Relaxed structures from a DFT study of an 8-layer stack of BN in Ab Bc Ca Ab Bc Ca Ab Bc stacking; sites lettered from the bottom, anions in capitals

They can include metastable forms, forms that only their symmetry keeps from distorting, and reference structures, such as a clean host or a free molecule. Many lattices were held, and may come from another functional.

A free-standing sheet (8 B and 8 N atoms), relaxed in r2SCAN+rVV10:
16
Lattice="2.1632 -1.2489 0 2.1632 1.2489 0 0 0 37" pbc="T T F"
N 0 0 7.07
B 1.442 0 7.072
N 1.442 0 10.347
B 2.884 0 10.348
B 0 0 13.611
N 2.884 0 13.61
N 0 0 16.87
B 1.442 0 16.871
N 1.442 0 20.129
B 2.884 0 20.13
B 0 0 23.389
N 2.884 0 23.389
N 0 0 26.652
B 1.442 0 26.652
N 1.442 0 29.93
B 2.884 0 29.929

A free-standing sheet (8 B and 8 N atoms), relaxed in rev-vdW-DF2:
16
Lattice="2.1726 -1.2544 0 2.1726 1.2544 0 0 0 37" pbc="T T F"
N 0 0 7.077
B 1.448 0 7.079
N 1.448 0 10.349
B 2.897 0 10.35
B 0 0 13.611
N 2.897 0 13.611
N 0 0 16.87
B 1.448 0 16.871
N 1.448 0 20.129
B 2.897 0 20.13
B 0 0 23.389
N 2.897 0 23.389
N 0 0 26.65
B 1.448 0 26.65
N 1.448 0 29.922
B 2.897 0 29.922

A free-standing sheet (8 B and 8 N atoms), relaxed in optB86b-vdW:
16
Lattice="2.1739 -1.2551 0 2.1739 1.2551 0 0 0 37" pbc="T T F"
N 0 0 7.12
B 1.449 0 7.121
N 1.449 0 10.378
B 2.899 0 10.379
B 0 0 13.628
N 2.899 0 13.627
N 0 0 16.875
B 1.449 0 16.876
N 1.449 0 20.124
B 2.899 0 20.124
B 0 0 23.373
N 2.899 0 23.372
N 0 0 26.621
B 1.449 0 26.622
N 1.449 0 29.88
B 2.899 0 29.879

A free-standing sheet (8 B and 8 N atoms), relaxed in LDA:
16
Lattice="2.156 -1.2447 0 2.156 1.2447 0 0 0 37" pbc="T T F"
N 0 0 7.188
B 1.437 0 7.191
N 1.437 0 10.417
B 2.875 0 10.418
B 0 0 13.651
N 2.875 0 13.65
N 0 0 16.883
B 1.437 0 16.884
N 1.437 0 20.116
B 2.875 0 20.117
B 0 0 23.35
N 2.875 0 23.349
N 0 0 26.582
B 1.437 0 26.583
N 1.437 0 29.812
B 2.875 0 29.81
